Relaxed surfaces of Mn3Pd7 (Cmmm)

Miller indices refer to the conventional cell with roughly a = 3.9 Å, b = 19.5 Å, c = 3.8 Å. A slab's termination, or an adsorbate's site, needn't be the most stable one. Unless it was free, the lattice is the bulk crystal's, which may come from another functional.

A (151) slab (15 Mn and 35 Pd atoms, net moment 24.8 μB), relaxed in r2SCAN+rVV10:
50
Lattice="5.4588 0 0 -1.5064 11.9571 0 0 0 23.3124" pbc="T T F"
Pd 1.415 0.831 7.163
Pd 4.133 0.844 7.174
Mn 0.005 3.155 7.19
Pd 2.729 3.231 7.212
Pd 1.238 5.536 7.201
Mn 3.993 5.669 7.248
Pd -0.082 7.998 7.178
Pd 2.66 7.997 7.176
Mn 1.286 10.391 7.235
Pd 4.022 10.377 7.173
Mn 2.796 1.606 9.36
Pd 0.074 1.689 9.441
Pd 4.125 4.031 9.403
Pd 2.709 6.445 9.43
Pd -0.022 6.457 9.436
Pd 1.333 8.84 9.415
Mn 4.061 8.843 9.391
Pd -0.056 11.248 9.426
Pd 2.682 11.235 9.416
Mn 1.401 4.109 9.455
Mn 0.116 0.062 11.641
Pd 1.454 2.475 11.638
Pd 2.843 0.139 11.679
Mn 4.183 2.545 11.673
Pd 0.053 4.885 11.659
Pd 2.784 4.904 11.669
Mn 1.392 7.293 11.663
Pd 4.122 7.287 11.663
Pd -0.003 9.673 11.65
Pd 2.728 9.686 11.662
Pd 4.224 0.93 13.871
Pd 0.11 3.34 13.894
Pd 2.842 3.33 13.881
Pd 1.453 5.729 13.899
Mn 4.187 5.735 13.944
Pd 0.078 8.125 13.902
Pd 2.804 8.116 13.897
Mn 1.383 10.456 13.859
Pd 4.12 10.547 13.92
Mn 1.503 1.003 13.955
Pd 0.155 1.771 16.135
Pd 2.878 1.786 16.141
Mn 1.496 4.169 16.082
Pd 4.221 4.188 16.143
Pd 2.862 6.57 16.148
Mn 4.25 8.908 16.074
Pd 1.55 9.046 16.128
Pd 0.061 11.346 16.111
Mn 2.779 11.42 16.122
Pd 0.128 6.577 16.152

A (010) slab (6 Mn and 14 Pd atoms, net moment 9.4 μB), relaxed in r2SCAN+rVV10:
20
Lattice="3.8197 0 0 0 3.8998 0 0 0 32.0309" pbc="T T F"
Pd 1.91 0 7.147
Mn 0 1.95 7.239
Pd 0 0 9.138
Pd 1.91 1.95 9.13
Pd 1.91 0 11.108
Mn 0 1.95 11.101
Pd 0 0 13.062
Pd 1.91 1.95 13.076
Mn 0 1.95 14.958
Pd 1.91 0 15.066
Mn 0 0 17.045
Pd 1.91 1.95 16.958
Pd 1.91 0 18.944
Pd 0 1.95 18.956
Mn 0 0 20.937
Pd 1.91 1.95 20.912
Pd 1.91 0 22.899
Pd 0 1.95 22.896
Mn 0 0 24.782
Pd 1.91 1.95 24.89

A (131) slab (15 Mn and 35 Pd atoms, net moment 24.5 μB), relaxed in r2SCAN+rVV10 with the first 18 atoms held:
50
Lattice="5.4588 0 0 1.2797 10.6389 0 0 0 26.3847" pbc="T T F"
Pd 4.236 2.782 11.156
Mn 1.506 2.863 11.19
Mn 2.899 0.415 11.648
Pd 0.17 0.513 11.688
Pd 2.843 8.789 12.182
Pd 5.572 8.779 12.178
Mn 1.506 6.449 12.684
Pd 4.236 6.435 12.679
Pd 2.899 4.1 13.183
Pd 5.629 4.088 13.178
Pd 1.563 1.732 13.675
Mn 4.292 1.813 13.709
Mn 1.506 10.004 14.166
Pd 4.236 10.103 14.207
Pd 2.899 7.729 14.696
Pd 5.629 7.74 14.7
Pd 1.563 5.385 15.197
Mn 4.292 5.399 15.203
Pd 1.488 0.195 7.207
Pd 4.245 0.177 7.206
Pd 4.153 8.489 7.673
Mn 1.419 8.555 7.705
Pd 2.785 6.188 8.151
Pd 5.505 6.19 8.153
Pd 1.354 3.799 8.669
Mn 4.117 3.919 8.682
Mn 5.581 1.457 9.107
Pd 2.854 1.58 9.147
Pd 2.803 9.835 9.678
Pd 5.518 9.84 9.686
Mn 4.181 7.475 10.147
Pd 1.454 7.481 10.167
Pd 2.826 5.136 10.669
Pd 5.555 5.152 10.673
Pd 2.947 3.052 15.693
Pd 5.676 3.065 15.698
Pd 4.336 0.698 16.179
Mn 1.609 0.788 16.241
Pd 1.548 9.048 16.705
Mn 4.272 8.956 16.662
Pd 2.989 6.643 17.27
Pd 5.722 6.621 17.276
Mn 1.606 4.344 17.703
Pd 4.328 4.344 17.731
Pd 0.265 2.007 18.212
Pd 2.984 2.016 18.217
Pd 2.936 10.328 18.692
Mn 5.672 10.411 18.688
Mn 1.71 7.96 19.074
Pd 4.474 8.124 19.102

A (001) slab (9 Mn and 21 Pd atoms, net moment 14.7 μB), relaxed in r2SCAN+rVV10 with the first 10 atoms held:
30
Lattice="3.8998 0 0 1.9499 9.82 0 0 0 23.8292" pbc="T T F"
Mn 3.9 0.01 10.96
Pd 1.95 1.966 10.96
Mn 3.9 3.862 10.96
Mn 1.95 5.946 10.96
Pd 3.9 7.854 10.96
Pd 3.9 1.977 12.87
Pd 1.95 3.969 12.87
Pd 3.9 5.858 12.87
Pd 1.95 7.841 12.87
Pd 3.9 9.816 12.87
Pd 1.95 1.951 7.075
Pd 3.9 7.864 7.099
Mn 3.9 3.798 7.236
Mn 1.95 6.027 7.228
Mn 1.95 9.814 7.169
Pd 3.9 1.951 9.036
Pd 1.95 3.956 9.015
Pd 3.9 5.867 9.026
Pd 1.95 7.866 9.046
Pd 3.9 9.817 9.017
Mn 0 0.001 14.825
Pd 1.95 1.947 14.779
Mn 3.9 3.856 14.795
Mn 1.95 5.959 14.797
Pd 3.9 7.873 14.776
Pd 1.95 3.959 16.595
Pd 3.9 5.861 16.593
Pd 3.9 1.965 16.675
Pd 1.95 7.853 16.668
Pd 3.9 9.818 16.682
